Relaxed point defects in SrWO4 (I41/a)

Each is one defect in a periodic cell, named by the atoms that it adds and removes. Nearby atoms may have rearranged, and its site needn't be the most stable one. Unless it was free, the lattice is the bulk crystal's, which may come from another functional.

K in place of one Sr atom (KO40Sr9W10, charge +1), loosely relaxed in r2SCAN:
60
Lattice="-8.1474 -2.7158 5.9657 -8.1474 -2.7158 -5.9657 2.7158 -8.1474 5.9657" pbc="T T T"
O -6.499 -2.95 -3.054
O -7.938 -3.233 -2.759
O -7.116 -5.694 -2.299
Sr -5.257 -7.049 -1.479
W -7.784 -4.457 -1.206
O -9.463 -4.706 -0.7
O -7.031 -8.596 -0.571
O -4.063 -4.872 -0.548
O -6.75 -3.277 -0.358
O -7.123 -5.765 0.354
O -1.484 -0.63 0.386
O -9.571 -7.453 0.544
O -3.871 -7.495 0.499
O -4.07 -2.054 0.541
O -12.432 -5.979 0.6
Sr -10.8 -9.554 1.449
K -5.509 -9.432 1.428
W -8.276 -6.689 1.482
Sr -10.916 -3.993 1.476
Sr -5.352 -4.044 1.549
W -2.679 -1.373 1.456
W -2.663 -6.758 1.555
W -13.521 -6.801 1.728
O -12.752 -8.237 2.414
O -7.364 -2.668 2.449
O -1.865 -2.661 2.402
O -8.686 -10.909 2.525
O -1.937 -8.097 2.52
O -7.488 -7.904 2.482
O -9.088 -5.466 2.492
O -3.525 -5.508 2.514
O -12.046 -5.703 3.259
O -11.506 -10.96 3.395
O -0.88 -5.55 3.376
O -10.168 -8.099 3.485
O -4.702 -8.031 3.549
O -6.246 -5.454 3.462
O -4.551 -2.642 3.467
W -10.775 -12.221 4.436
W -11.028 -6.802 4.354
W -0.043 -6.775 4.391
Sr -2.746 -4.076 4.434
Sr -8.187 -9.403 4.514
W -5.46 -6.721 4.475
Sr -8.139 -4.019 4.481
Sr -2.769 -9.387 4.55
O -9.807 -5.946 5.315
O -12.105 -12.946 5.353
O -1.305 -7.503 5.428
O -9.524 -11.433 5.453
O -6.772 -7.437 5.471
O -4.19 -5.946 5.469
O -6.707 -10.261 6.413
O -9.544 -8.696 6.516
O -4.192 -8.677 6.476
O -6.709 -4.707 6.729
W -5.432 -9.533 7.441
Sr -8.128 -6.792 7.481
O -6.227 -8.309 8.474
O -7.37 -10.799 9.434

K in place of one Sr atom (KO112Sr27W28, charge -1), relaxed in r2SCAN:
168
Lattice="0 -5.4316 -11.9314 -2.7158 13.5789 -5.9657 13.5789 -2.7158 5.9657" pbc="T T T"
O 0.79 5.461 -15.425
O -0.709 7.978 -15.34
O -1.952 5.463 -14.379
O 3.492 5.509 -14.408
Sr -0.001 -1.393 -13.401
Sr 0.005 4.068 -13.425
Sr 5.434 4.072 -13.419
W 2.719 6.786 -13.417
O 6.824 6.026 -12.463
O 1.433 0.606 -12.447
O 3.994 2.133 -12.436
O 1.435 6.017 -12.431
O -1.436 7.553 -12.399
O 3.993 7.56 -12.424
O 1.525 -2.067 -11.504
O 9.338 4.778 -11.501
O 4.041 -0.571 -11.423
O 1.436 3.305 -11.426
O 6.823 3.282 -11.419
O -1.43 4.836 -11.422
O 3.99 4.847 -11.429
O 1.428 8.739 -11.434
O -1.435 10.277 -11.411
K 0 -4.076 -10.439
Sr 5.411 -4.079 -10.444
W 2.746 -1.34 -10.446
Sr 0.001 1.342 -10.439
Sr 5.433 1.357 -10.44
Sr 10.863 1.37 -10.433
W 2.714 4.078 -10.438
W 8.118 4.053 -10.443
Sr -0.001 6.796 -10.442
Sr 5.448 6.791 -10.443
O 3.495 -2.644 -9.461
O 1.958 -0.054 -9.47
O 7.378 -0.087 -9.45
O 3.489 2.801 -9.45
O 8.906 2.768 -9.465
O 7.369 5.357 -9.459
O 3.477 8.224 -9.457
O 8.919 -2.646 -9.45
O 1.944 5.359 -9.449
O -1.943 8.229 -9.433
O 6.205 -2.641 -8.45
O 0.774 2.806 -8.452
O 4.676 -5.509 -8.435
O 0.801 -2.562 -8.38
O 11.635 -2.648 -8.445
O 4.662 -0.081 -8.449
O 10.095 -0.094 -8.448
O 6.203 2.794 -8.445
O 10.062 5.276 -8.376
O -0.767 5.36 -8.447
O 4.659 5.354 -8.449
O 0.768 8.229 -8.444
O 6.179 8.223 -8.437
O -0.768 10.79 -8.437
Sr 2.68 -4.071 -7.478
Sr 8.146 -4.087 -7.459
W 5.431 -1.363 -7.462
W 10.866 -1.368 -7.455
Sr 2.713 1.356 -7.463
Sr 8.157 1.354 -7.461
W 0.002 4.08 -7.459
W 5.434 4.077 -7.46
Sr 2.718 6.795 -7.46
Sr 8.182 6.788 -7.478
W -0.004 9.507 -7.452
W 5.423 9.508 -7.453
W -0.004 -1.315 -7.415
W 10.869 4.03 -7.41
O 12.067 -5.988 -6.534
O 4.149 -2.129 -6.473
O 9.582 -2.136 -6.471
O 6.709 -0.593 -6.473
O 12.142 -0.589 -6.468
O 4.156 3.308 -6.47
O 6.714 4.844 -6.47
O 1.281 4.852 -6.47
O -1.278 8.729 -6.461
O 4.145 8.735 -6.464
O 1.28 10.273 -6.465
O 1.277 -0.538 -6.42
O 9.592 3.251 -6.412
O 9.56 -4.835 -5.45
O 6.703 -3.303 -5.469
O 12.148 -3.294 -5.456
O 4.161 0.59 -5.476
O 9.586 0.569 -5.457
O 1.276 2.15 -5.474
O 6.715 2.122 -5.469
O -1.277 6.013 -5.463
O 4.155 6.019 -5.468
O 1.283 7.555 -5.459
O 6.715 7.555 -5.47
O -1.288 11.44 -5.45
O 9.582 6.018 -5.444
W 5.425 -4.074 -4.48
W 10.844 -4.045 -4.473
Sr 2.714 -1.356 -4.476
Sr 8.141 -1.362 -4.478
W 0.005 1.363 -4.484
W 5.436 1.355 -4.478
W 10.861 1.355 -4.474
Sr 2.715 4.076 -4.475
Sr 8.149 4.069 -4.477
W 0.001 6.783 -4.472
W 5.437 6.787 -4.479
W 10.864 6.79 -4.46
Sr 2.724 9.505 -4.474
Sr 8.154 9.502 -4.474
W 0.017 12.189 -4.467
O 4.658 -2.795 -3.487
O 10.071 -2.75 -3.498
O 0.773 0.086 -3.492
O 6.217 0.08 -3.492
O 11.637 0.083 -3.482
O 4.672 2.644 -3.497
O 10.094 2.63 -3.475
O 0.768 5.504 -3.481
O 6.204 5.506 -3.49
O -0.772 8.058 -3.481
O 4.669 8.067 -3.49
O 10.097 8.067 -3.466
O 6.194 10.935 -3.495
O 11.569 -5.264 -3.412
O 7.366 -2.794 -2.481
O 12.818 -2.75 -2.455
O 3.535 0.086 -2.536
O 8.918 0.081 -2.484
O 1.954 2.641 -2.515
O 7.379 2.636 -2.481
O 3.491 5.51 -2.484
O 8.917 5.495 -2.483
O 1.951 8.071 -2.49
O 7.377 8.061 -2.483
Sr 5.424 -1.352 -1.491
Sr 10.861 -1.36 -1.499
W 2.756 1.363 -1.538
W 8.15 1.357 -1.491
Sr 5.434 4.074 -1.488
Sr 10.864 4.074 -1.487
W 2.719 6.793 -1.498
W 8.15 6.778 -1.497
Sr 10.865 9.539 -1.468
O 1.51 0.557 -0.571
O 12.301 -4.838 -0.471
O 9.424 -3.303 -0.503
O 6.872 0.586 -0.504
O 12.299 0.593 -0.51
O 4.039 2.119 -0.534
O 9.43 2.127 -0.502
O 6.874 6.008 -0.501
O 9.433 7.535 -0.51
O 6.869 -2.128 0.495
O 12.298 -2.118 0.495
O 4.015 -0.602 0.517
O 9.42 -0.588 0.489
O 6.876 3.294 0.501
O 9.433 4.835 0.508
W 8.146 -1.356 1.486
Sr 10.864 1.352 1.492
W 8.151 4.065 1.493
O 7.361 -0.082 2.47
O 12.809 -0.075 2.468
O 10.044 -0.087 3.43
O 11.628 -2.639 3.453
W 10.823 -1.364 4.43
